Relaxed structures from a DFT study of these cases:
- an O vacancy with added N near the interface of amorphous Al2O3 on amorphous InGaZnO4
- an O vacancy near the interface of amorphous Al2O3 on amorphous InGaZnO4

They can include metastable forms and reference structures, such as a clean host or a free molecule. Learned potentials proposed many of the starting structures, and made any amorphous part.

A periodic cell (Al52Ga20In20NO157Zn20, charge +2, net moment 1 μB), relaxed in HSE06:
270
Lattice="11 0 0 0 11 0 0 0 25.6374" pbc="T T T"
O 0.213 9.921 0.228
Ga 8.396 3.671 0.271
O 7.56 9.44 0.341
In 2.55 3.915 0.476
Zn 6.821 0.206 0.645
Zn 3.586 0.505 0.697
O 9 5.279 1.022
In 10.949 6.089 1.099
In 3.417 7.534 1.12
O 1.319 7.702 1.076
O 5.79 3.112 1.205
Ga 5.635 5.003 1.163
O 3.849 5.435 1.171
In 9.425 9.044 1.151
O 3.058 2.209 1.614
O 9.097 2.618 1.603
O 3.315 9.729 1.575
O 0.422 0.905 1.737
Zn 0.007 2.836 1.672
Zn 1.446 9.771 1.812
O 5.548 0.268 2.126
O 0.942 4.448 2.152
O 9.71 7.444 2.531
Ga 5.793 1.988 2.62
O 8.864 10.463 2.633
O 6.392 5.56 2.778
Zn 8.474 5.736 2.89
O 4.458 7.684 2.979
Ga 10.426 0.269 3.152
Ga 2.885 1.991 3.422
In 4.367 9.876 3.424
Zn 8.834 2.783 3.528
O 0.461 9.677 3.501
O 1.222 6.696 3.65
O 7.18 1.86 3.789
O 4.635 2.633 3.907
Ga 1.395 4.839 3.946
Ga 10.856 7.894 3.931
O 2.939 0.296 4.059
Zn 5.083 4.665 4.076
O 9.244 4.508 4.218
O 1.677 2.965 4.339
Zn 3.042 7.07 4.273
In 6.122 7.394 4.336
O 6.177 9.448 4.329
In 7.648 10.887 4.444
O 10.098 1.481 4.452
O 3.266 5.132 4.537
Zn 1.704 10.092 5.012
O 7.959 6.919 5.058
O 3.139 8.796 5.094
O 6.251 4.114 5.521
Ga 5.715 2.33 5.562
Zn 0.11 2.773 5.636
O 10.727 8.024 5.715
O 0.841 4.827 5.819
O 8.951 10.134 5.858
In 8.286 5 5.958
O 6.67 0.884 6.086
O 5.104 6.778 6.084
In 2.764 3.951 6.324
O 4.117 2.244 6.56
Zn 0.35 6.455 6.699
In 8.797 8.2 6.702
O 1.014 10.644 6.754
In 3.975 8.255 6.958
In 9.966 0.394 7.139
Zn 2.759 0.844 7.113
O 9.734 2.502 7.13
O 1.472 2.473 7.163
Zn 5.648 5.35 7.411
O 9.468 6.227 7.367
O 4.237 10.331 7.354
O 1.871 7.566 7.574
O 7.452 4.441 7.789
O 7.055 8.762 7.815
In 6.424 10.794 7.814
O 3.975 4.448 7.937
Ga 0.942 9.152 7.87
O 8.39 0.372 8.54
In 8.045 2.563 8.55
Ga 4.362 2.689 8.529
O 10.214 8.893 8.458
O 6.038 1.899 8.656
In 0.238 3.034 8.779
Zn 8.577 5.528 9.013
O 3.312 1.132 9.09
O 4.245 8.266 9.067
Ga 3.898 10.157 9.242
O 10.902 0.975 9.297
O 5.919 6.054 9.304
O 1.999 9.687 9.35
O 9.46 3.827 9.642
Zn 2.282 7.517 9.579
In 6.33 8.095 9.654
O 5.664 10.393 9.909
Zn 1.62 0.482 10.003
O 1.623 3.906 10.013
Ga 10.004 7.959 10.085
O 8.339 7.087 10.209
O 4.473 3.403 10.362
Ga 4.704 5.258 10.404
O 0.482 6.941 10.396
In 9.349 0.244 10.52
Zn 6.006 1.374 10.574
O 7.931 1.78 10.704
O 3.204 6.37 10.8
Ga 2.817 3.011 11.171
O 9.747 9.373 11.296
O 2.076 1.401 11.597
In 1.19 5.345 11.625
In 9.142 3.102 11.709
O 3.415 9.33 11.828
Zn 7.51 6.38 11.984
Ga 4.225 7.489 11.999
O 5.923 8.425 11.989
O 5.413 5.901 12.06
O 5.197 1.22 12.284
O 10.95 3.696 12.306
Zn 5.051 10.31 12.319
O 10.076 1.03 12.469
O 2.8 4.197 12.546
O 8.089 4.661 12.487
Ga 0.874 1.25 12.949
Ga 9.803 8.931 13.103
O 8.303 7.787 13.263
Ga 2.292 9.113 13.297
Zn 4.327 4.849 13.448
O 0.54 8.285 13.427
O 3.239 7.363 13.523
Ga 5.948 2.021 13.709
O 0.59 5.622 13.661
O 7.811 2.207 13.794
Ga 6.682 8.452 13.807
O 1.5 10.755 13.835
O 5.865 3.821 14.052
Al 0.043 4.012 14.102
Al 7.72 4.092 14.11
O 6.258 10.203 14.08
O 0.784 2.394 14.345
O 9.508 10.002 14.572
Al 0.642 7 14.659
In 9.295 1.105 14.797
O 9.408 3.852 14.877
O 7.436 5.595 15.099
O 3.072 9.25 15.105
O 4.1 5.704 15.347
Al 3.612 7.522 15.328
O 5.718 7.619 15.25
O 5.322 1.459 15.396
O 10.19 7.273 15.608
Al 1.888 10.462 15.573
Al 6.18 10.94 15.68
O 3.04 3.389 15.789
O 1.955 6.784 15.772
Al 5.79 5.716 15.852
O 0.663 4.256 16.023
Al 9.809 9.011 16.045
Al 1.368 2.511 16.064
Al 2.435 5.046 16.069
Al 8.638 6.517 16.058
O 7.817 0.339 16.236
O 2.201 0.988 16.295
Al 4.578 2.781 16.394
O 8.168 8.272 16.361
O 0.452 9.688 16.356
O 10.483 1.889 16.509
Al 9.785 3.596 16.682
O 5.706 4.128 16.801
O 5.527 9.771 16.815
Al 6.492 8.227 16.939
O 8.931 5.185 17.227
O 8.048 2.861 17.264
O 3.941 7.683 17.293
O 6.629 6.401 17.401
Al 7.25 4.382 17.627
O 2.719 10.194 17.746
Al 7.879 1.198 17.774
O 2.495 5.209 17.844
Al 4.167 9.329 17.833
O 4.256 1.956 17.911
O 1.521 2.585 18.046
Al 2.612 1.063 18.119
Al 0.98 9.598 18.06
Al 2.708 6.878 18.313
O 10.328 3.548 18.498
O 10.178 9.11 18.534
Al 10.867 1.808 18.618
O 1.362 7.965 18.571
O 6.458 0.594 18.662
Al 1.165 4.301 18.668
O 6.699 8.507 18.726
O 0.829 0.207 18.837
O 9.296 0.858 18.762
O 0.147 5.756 18.982
Al 9.458 5.075 19.198
Al 7.202 6.809 19.157
O 8.941 6.857 19.315
Al 10.684 7.465 19.27
Al 5.073 1.558 19.448
O 7.438 4.782 19.351
O 4.536 9.39 19.638
Al 9.491 10.332 19.615
Al 6.366 10.009 19.759
O 3.323 0.927 19.885
O 3.481 6.74 19.917
O 0.45 1.931 20.438
O 5.913 2.883 20.445
O 1.956 4.218 20.351
O 5.973 6.44 20.415
O 7.988 10.191 20.443
Al 0.947 0.209 20.709
Al 4.842 7.811 20.698
Al 6.169 4.685 20.797
O 5.576 0.407 20.903
O 9.726 4.728 20.932
O 2.058 9.755 20.873
Al 3.719 10.512 20.905
O 0.041 7.52 21.011
Al 2.956 5.507 21.063
O 10.414 10.39 21.077
Al 1.31 2.998 21.469
O 6.185 8.846 21.461
Al 6.627 1.738 21.698
O 4.399 4.69 21.793
Al 0.02 5.793 21.758
Al 1.602 8.167 21.754
O 3.629 8.147 22.021
O 1.776 6.296 22.102
Al 7.614 9.667 22.066
O 8.244 2.404 22.186
Al 8.893 4.188 22.393
O 7.162 4.854 22.364
O 0.981 0.469 22.527
O 2.684 2.444 22.526
O 0.411 3.97 22.6
O 3.821 10.886 22.731
Al 4.145 3.332 22.906
Al 10.585 10.263 22.857
O 7.158 0.212 22.969
O 9.025 9.1 22.974
O 5.544 2.216 23.076
O 9.785 5.943 23.073
Al 2.439 0.83 23.316
O 0.706 8.845 23.265
Al 5.402 0.125 23.549
Al 9.347 7.494 23.705
Al 4.076 8.323 23.662
Al 8.575 1.588 23.763
Al 6.708 5.704 23.822
O 9.959 0.523 24.142
O 7.62 7.196 24.129
O 5.473 9.362 24.106
O 9.3 3.531 24.169
N 5.121 6.749 24.234
Al 0.091 3.895 24.297
O 4.134 3.525 24.662
O 2.798 8.253 24.798
O 2.134 0.516 24.978
Al 5.707 2.607 25.047
Al 0.979 8.446 25.017
Al 6.665 8.414 24.963
O 7.478 1.949 25.145
O 5.167 0.839 25.161
O 6.7 4.576 25.181
O 1.02 5.1 25.17
O 10.225 7.68 25.225
O 0.557 2.555 25.337
Al 0.412 0.74 25.488
O 5.454 7.132 25.545

A periodic cell (Al52Ga20In20NO157Zn20, charge +1), relaxed in HSE06:
270
Lattice="11 0 0 0 11 0 0 0 25.6374" pbc="T T T"
O 5.494 7.008 0.095
O 0.212 9.914 0.229
Ga 8.368 3.694 0.299
O 7.504 9.355 0.293
In 2.547 3.901 0.478
Zn 6.872 0.154 0.672
Zn 3.524 0.514 0.666
Ga 5.614 5.1 1.071
O 8.996 5.288 1.065
In 10.943 6.098 1.122
In 3.436 7.473 1.081
O 1.324 7.708 1.112
In 9.379 9.025 1.067
O 5.771 3.15 1.193
O 3.795 5.372 1.284
O 3.037 2.18 1.636
O 9.102 2.638 1.624
O 3.305 9.782 1.586
O 0.389 0.922 1.73
Zn 0.008 2.855 1.653
Zn 1.428 9.704 1.818
O 0.93 4.459 2.165
O 5.761 0.231 2.315
O 9.654 7.487 2.52
O 8.784 10.531 2.473
Ga 5.785 2.037 2.593
O 6.36 5.582 2.756
Zn 8.442 5.769 2.918
O 4.357 7.675 2.979
Ga 10.347 0.264 3.087
Ga 2.834 1.999 3.44
In 4.269 9.863 3.45
Zn 8.848 2.824 3.534
O 0.393 9.7 3.487
O 1.117 6.705 3.675
O 7.171 1.988 3.787
O 4.595 2.64 3.888
Ga 10.772 7.933 3.933
Zn 5.027 4.654 3.979
Ga 1.37 4.86 3.952
O 2.893 0.323 4.117
O 9.292 4.528 4.245
Zn 2.946 7.082 4.241
In 7.392 10.874 4.163
O 1.623 2.993 4.346
In 6.024 7.323 4.306
O 6.02 9.369 4.408
O 10.104 1.428 4.483
O 3.235 5.152 4.54
O 7.892 6.875 4.997
Zn 1.614 10.136 5.027
O 3.006 8.8 5.078
Ga 5.687 2.386 5.525
O 6.201 4.176 5.488
O 8.76 10.057 5.523
Zn 0.131 2.955 5.677
O 10.63 8.08 5.719
O 6.564 0.861 5.941
O 0.872 4.913 5.866
In 8.262 4.986 5.957
O 5.034 6.816 6.106
In 2.789 4.037 6.378
In 9.783 0.533 6.507
O 4.125 2.318 6.586
In 8.671 8.213 6.58
Zn 0.294 6.537 6.724
O 0.836 10.723 6.717
In 3.866 8.295 6.926
O 9.72 2.603 7.022
Zn 2.728 0.934 7.119
O 1.485 2.541 7.187
O 4.144 10.385 7.287
Zn 5.638 5.406 7.402
O 9.401 6.291 7.362
O 1.742 7.703 7.601
In 6.379 10.808 7.677
O 7.423 4.436 7.778
O 7.055 8.797 7.793
Ga 0.826 9.312 7.935
O 3.996 4.494 7.993
O 8.443 0.419 8.159
In 8.086 2.558 8.511
O 6.082 1.89 8.649
Ga 4.413 2.718 8.563
O 10.135 9.048 8.641
In 0.245 3.024 8.823
Zn 8.554 5.513 9.014
O 4.205 8.323 9.017
O 3.338 1.164 9.109
Ga 3.891 10.217 9.184
O 5.921 6.111 9.287
O 1.983 9.767 9.358
O 10.976 1.083 9.522
O 9.436 3.793 9.63
Zn 2.263 7.594 9.58
In 6.301 8.139 9.644
O 5.708 10.379 9.773
O 1.664 3.91 10.017
In 9.371 10.938 10.006
Zn 1.676 0.515 10.145
O 8.331 7.061 10.224
Ga 9.991 7.911 10.154
O 4.513 3.442 10.371
Ga 4.707 5.298 10.387
O 0.493 6.931 10.395
Zn 6.139 1.236 10.552
O 8.089 1.511 10.591
O 3.226 6.435 10.772
Ga 2.864 3.036 11.19
O 9.748 9.377 11.315
In 1.193 5.338 11.613
O 2.175 1.432 11.714
In 9.182 2.856 11.746
O 3.39 9.368 11.858
O 5.446 5.939 12.043
Zn 7.548 6.282 11.977
Ga 4.23 7.526 11.992
O 5.899 8.491 11.96
O 5.263 1.219 12.24
O 10.934 3.71 12.26
O 8.111 4.527 12.412
Zn 4.994 10.336 12.43
O 2.843 4.272 12.516
O 10.128 1.097 12.79
Ga 0.949 1.284 13.064
Ga 9.796 8.944 13.12
O 8.303 7.759 13.225
Ga 2.289 9.117 13.338
Zn 4.353 4.904 13.448
O 0.546 8.285 13.436
O 3.269 7.365 13.527
Ga 5.943 2.044 13.695
O 0.611 5.619 13.663
O 7.794 2.194 13.789
Ga 6.691 8.439 13.77
O 1.54 10.761 13.911
O 5.873 3.844 14.039
Al 0.053 4.008 14.043
Al 7.755 4.066 14.075
O 6.248 10.186 14.085
O 1.006 2.552 14.344
O 9.489 9.94 14.614
Al 0.658 6.991 14.666
In 9.31 1.069 14.792
O 9.45 3.837 14.856
O 7.476 5.58 15.065
O 3.117 9.242 15.12
O 5.751 7.612 15.236
Al 3.649 7.517 15.336
O 5.32 1.455 15.376
O 4.132 5.708 15.361
O 10.213 7.244 15.623
Al 1.948 10.452 15.644
Al 6.189 10.938 15.678
O 3.079 3.414 15.847
Al 5.833 5.692 15.835
O 1.983 6.787 15.768
Al 1.411 2.538 16.09
O 0.678 4.277 16.145
Al 2.458 5.06 16.102
Al 8.653 6.497 16.064
Al 9.838 8.977 16.076
O 7.825 0.332 16.228
O 2.242 1.007 16.315
Al 4.607 2.773 16.408
O 8.196 8.245 16.385
O 0.482 9.668 16.372
O 10.534 1.884 16.465
Al 9.843 3.591 16.671
O 5.752 4.108 16.789
O 5.547 9.764 16.814
Al 6.514 8.217 16.935
O 8.945 5.16 17.222
O 8.087 2.833 17.258
O 3.971 7.678 17.307
O 6.654 6.39 17.384
Al 7.287 4.345 17.628
O 2.74 10.18 17.717
Al 7.909 1.177 17.772
Al 4.198 9.323 17.849
O 4.299 1.944 17.923
O 2.537 5.222 17.873
Al 2.643 1.064 18.135
O 1.547 2.577 18.075
Al 0.997 9.584 18.075
Al 2.741 6.886 18.338
O 10.336 3.522 18.51
O 10.192 9.093 18.539
Al 10.898 1.797 18.644
Al 1.168 4.309 18.634
O 1.384 7.959 18.588
O 6.494 0.574 18.663
O 9.334 0.827 18.749
O 6.72 8.498 18.726
O 0.868 0.193 18.846
O 0.141 5.751 18.944
Al 9.468 5.056 19.204
Al 7.21 6.793 19.152
O 7.452 4.76 19.348
O 8.948 6.841 19.329
Al 10.698 7.448 19.279
Al 5.114 1.545 19.46
O 4.553 9.377 19.649
Al 9.502 10.311 19.628
Al 6.388 9.992 19.773
O 3.341 0.918 19.886
O 3.485 6.747 19.946
O 1.933 4.237 20.349
O 0.466 1.91 20.449
O 5.977 6.421 20.4
O 5.934 2.859 20.475
O 8.006 10.183 20.473
Al 0.982 0.189 20.716
Al 4.855 7.796 20.73
Al 6.176 4.665 20.808
O 5.583 0.391 20.888
O 9.744 4.713 20.938
O 2.105 9.747 20.897
Al 3.766 10.524 20.928
O 0.083 7.492 21.013
Al 2.962 5.5 21.075
O 10.45 10.361 21.071
Al 1.319 2.999 21.463
O 6.2 8.827 21.466
Al 6.607 1.705 21.772
O 4.403 4.679 21.785
Al 0.048 5.77 21.773
Al 1.645 8.153 21.779
O 1.796 6.277 22.139
O 3.651 8.11 22.064
Al 7.612 9.653 22.098
O 8.246 2.38 22.223
Al 8.884 4.196 22.398
O 7.171 4.86 22.358
O 0.992 0.462 22.528
O 2.695 2.456 22.516
O 0.425 3.956 22.611
O 3.855 10.937 22.738
Al 4.147 3.353 22.939
Al 10.6 10.248 22.856
O 7.079 0.166 22.991
O 9.048 9.087 22.976
O 5.575 2.296 23.13
O 9.813 5.917 23.083
Al 2.452 0.844 23.304
O 0.726 8.841 23.27
Al 9.348 7.469 23.708
Al 4.113 8.085 23.722
Al 5.381 10.988 23.659
Al 8.632 1.656 23.822
Al 6.653 5.712 23.817
O 9.974 0.524 24.151
O 9.306 3.515 24.19
O 7.668 7.138 24.16
O 5.399 9.276 24.183
Al 0.093 3.909 24.304
N 5.091 6.601 24.271
O 4.092 3.469 24.7
O 2.787 8.214 24.817
O 2.116 0.518 24.958
Al 5.72 2.598 25.047
Al 6.575 8.246 24.982
Al 0.989 8.434 25.019
O 5.182 0.809 25.232
O 7.496 1.915 25.185
O 6.731 4.528 25.158
O 1.007 5.108 25.192
O 10.255 7.659 25.217
O 0.566 2.56 25.337
Al 0.403 0.737 25.484

A periodic cell (Al52Ga20In20NO157Zn20, charge +1), relaxed in HSE06:
270
Lattice="11 0 0 0 11 0 0 0 25.6374" pbc="T T T"
O 0.192 9.854 0.248
O 7.464 9.34 0.252
Ga 8.2 3.706 0.385
O 5.466 7.015 0.366
Zn 6.832 0.146 0.638
In 2.462 3.86 0.603
Zn 3.504 0.477 0.667
Ga 5.583 5.219 1.053
O 8.858 5.311 1.089
In 10.854 6.066 1.12
In 3.434 7.418 1.091
O 1.275 7.654 1.097
In 9.335 9.016 1.074
O 5.916 3.199 1.196
O 3.739 5.306 1.365
O 3.27 9.715 1.544
O 3.053 2.118 1.674
O 9.026 2.642 1.657
Zn 10.923 2.799 1.711
O 0.352 0.877 1.763
Zn 1.398 9.592 1.832
O 0.85 4.427 2.183
O 5.694 0.245 2.259
O 9.631 7.47 2.52
O 8.755 10.501 2.486
Ga 5.76 2.045 2.572
O 6.318 5.572 2.811
Zn 8.382 5.765 2.968
O 4.281 7.655 3.034
Ga 10.323 0.209 3.121
In 4.237 9.827 3.424
Ga 2.827 1.958 3.474
O 0.379 9.658 3.505
Zn 8.802 2.801 3.574
O 1.086 6.673 3.689
O 7.123 1.956 3.802
O 4.579 2.628 3.889
Ga 10.741 7.898 3.944
Zn 4.991 4.637 3.98
Ga 1.338 4.834 3.969
O 2.884 0.28 4.135
In 7.37 10.856 4.177
O 1.589 2.962 4.334
O 9.274 4.507 4.261
Zn 2.901 7.059 4.291
In 5.992 7.298 4.294
O 6.004 9.351 4.361
O 10.072 1.4 4.492
O 3.202 5.124 4.567
O 7.877 6.866 4.994
Zn 1.595 10.104 5.047
O 2.982 8.78 5.119
Ga 5.694 2.371 5.515
O 6.189 4.165 5.499
O 8.753 10.038 5.52
Zn 0.126 2.928 5.687
O 10.618 8.061 5.73
O 0.853 4.888 5.888
O 6.562 0.843 5.955
In 8.247 4.981 5.968
O 5.032 6.809 6.118
In 2.785 4.03 6.397
In 9.772 0.511 6.516
O 4.131 2.313 6.586
In 8.655 8.199 6.576
Zn 0.286 6.523 6.738
O 0.821 10.713 6.726
In 3.873 8.289 6.942
O 9.724 2.583 7.03
Zn 2.748 0.922 7.118
O 1.494 2.519 7.186
O 4.151 10.379 7.304
Zn 5.637 5.393 7.397
O 9.388 6.287 7.368
O 1.738 7.693 7.613
In 6.376 10.809 7.696
O 7.423 4.426 7.791
O 7.05 8.796 7.794
Ga 0.827 9.304 7.942
O 3.999 4.489 8.004
O 8.441 0.41 8.169
In 8.1 2.555 8.516
Ga 4.424 2.715 8.564
O 10.134 9.056 8.648
O 6.094 1.889 8.65
In 0.263 3.026 8.82
Zn 8.552 5.512 9.02
O 4.213 8.324 9.034
O 3.351 1.165 9.111
Ga 3.897 10.217 9.203
O 5.931 6.111 9.28
O 1.986 9.769 9.362
O 10.978 1.097 9.541
O 9.458 3.801 9.624
Zn 2.272 7.601 9.582
In 6.314 8.137 9.644
O 5.715 10.386 9.794
O 1.701 3.911 9.996
In 9.379 10.939 10.007
Zn 1.683 0.524 10.134
O 8.338 7.068 10.225
Ga 9.997 7.917 10.155
O 4.539 3.442 10.374
Ga 4.721 5.299 10.382
O 0.5 6.938 10.378
Zn 6.157 1.261 10.553
O 8.11 1.525 10.594
O 3.237 6.437 10.774
Ga 2.887 3.039 11.189
O 9.757 9.384 11.316
In 1.228 5.352 11.579
O 2.209 1.429 11.702
In 9.234 2.87 11.727
O 3.43 9.377 11.844
O 5.936 8.492 11.948
O 5.466 5.95 12.034
Zn 7.568 6.292 11.97
Ga 4.255 7.534 11.983
O 5.273 1.244 12.233
O 0 3.708 12.23
O 8.155 4.543 12.386
Zn 5.034 10.353 12.396
O 2.866 4.279 12.514
O 10.173 1.117 12.79
Ga 0.997 1.286 13.062
Ga 9.839 8.967 13.12
O 8.349 7.767 13.237
Ga 2.341 9.149 13.338
Zn 4.367 4.923 13.449
O 0.599 8.323 13.407
O 3.305 7.381 13.524
O 0.617 5.66 13.609
Ga 5.963 2.08 13.674
Ga 6.733 8.466 13.741
O 7.815 2.208 13.759
O 1.614 10.787 13.926
O 5.912 3.881 14.019
Al 0.138 4.026 14.008
Al 7.806 4.068 14.044
O 6.29 10.211 14.049
O 1.084 2.566 14.322
Al 0.714 7.021 14.624
O 9.547 9.985 14.6
In 9.347 1.116 14.776
O 9.521 3.81 14.789
O 7.537 5.575 15.054
O 3.183 9.261 15.117
O 5.808 7.623 15.215
Al 3.679 7.535 15.336
O 5.361 1.492 15.361
O 4.175 5.742 15.375
O 10.278 7.306 15.59
Al 6.228 10.973 15.638
O 2.018 6.811 15.748
Al 2.034 10.485 15.666
Al 5.882 5.715 15.806
O 3.142 3.472 15.853
Al 8.721 6.553 15.991
Al 1.498 2.579 16.065
O 0.734 4.316 16.054
Al 2.493 5.104 16.129
Al 9.899 9.033 16.065
O 7.865 0.353 16.194
O 2.332 1.059 16.301
O 8.245 8.285 16.341
Al 4.663 2.808 16.405
O 0.546 9.703 16.36
O 10.635 1.913 16.477
Al 9.956 3.64 16.594
O 5.831 4.132 16.761
O 5.576 9.797 16.758
Al 6.554 8.264 16.868
O 8.203 2.857 17.101
O 9.079 5.218 17.124
O 4.02 7.695 17.336
O 6.743 6.407 17.356
Al 7.426 4.378 17.474
Al 7.946 1.234 17.717
O 2.774 10.216 17.666
Al 4.241 9.366 17.827
O 4.351 2.002 17.927
O 2.544 5.267 17.912
Al 2.695 1.122 18.135
O 1.619 2.637 18.06
Al 1.058 9.635 18.064
O 10.432 3.597 18.446
Al 2.841 6.912 18.426
Al 10.925 1.828 18.532
O 10.217 9.16 18.485
O 6.537 0.664 18.628
O 1.455 7.998 18.601
O 9.344 0.86 18.716
Al 1.237 4.312 18.731
O 6.755 8.571 18.652
O 0.899 0.255 18.792
Al 9.549 5.075 19.13
O 0.24 5.81 19.093
Al 7.261 6.925 19.061
O 7.726 4.577 19.2
O 8.994 6.859 19.235
Al 10.729 7.534 19.191
Al 5.142 1.601 19.475
O 4.59 9.543 19.563
Al 9.457 10.341 19.614
Al 6.354 10.066 19.687
O 3.36 0.995 19.888
O 3.58 6.637 20.052
O 6.142 6.25 20.277
O 0.426 1.981 20.362
O 5.939 2.933 20.521
O 1.944 4.197 20.481
O 7.955 10.117 20.455
Al 6.673 4.562 20.606
Al 0.923 0.28 20.667
O 2.03 9.86 20.811
O 5.619 0.449 20.867
O 9.796 4.785 20.888
O 10.962 7.783 20.93
Al 3.741 10.52 20.862
Al 4.969 7.425 21.093
O 10.384 10.476 21.067
Al 2.756 5.579 21.176
Al 1.183 2.961 21.546
O 6.173 8.671 21.521
Al 10.812 6.117 21.592
Al 1.57 8.336 21.746
Al 6.556 1.699 21.888
O 3.475 8.254 21.996
O 1.536 6.4 22.077
Al 7.533 9.615 22.093
O 7.393 4.75 22.239
O 8.272 2.27 22.298
Al 9.137 4.099 22.41
O 4.061 5.077 22.391
O 0.956 0.588 22.479
O 2.622 2.554 22.61
O 0.036 3.619 22.692
O 3.825 10.962 22.691
Al 10.549 10.316 22.849
N 4.936 6.232 22.875
O 6.88 0.05 23.009
O 9.751 6.018 23.012
O 8.991 9.1 22.978
Al 4.043 3.413 23.141
O 5.558 2.518 23.153
Al 2.427 0.859 23.295
O 0.718 8.96 23.277
Al 6.613 5.602 23.57
Al 3.978 7.81 23.596
Al 9.163 7.48 23.736
Al 5.26 10.721 23.7
Al 8.688 1.727 23.937
O 7.435 7.106 24.079
O 9.978 0.526 24.205
O 5.227 8.99 24.189
O 9.234 3.519 24.352
Al 0.034 3.795 24.412
O 2.696 7.851 24.735
O 2.095 0.45 24.937
O 4.01 3.394 24.869
Al 5.698 2.589 25.047
O 6.579 4.546 25.021
Al 0.933 8.356 24.992
O 5.128 0.737 25.162
O 7.443 1.861 25.204
O 0.932 5.053 25.2
O 10.155 7.637 25.197
Al 6.456 8.141 25.152
O 0.58 2.494 25.432
Al 0.408 0.671 25.535
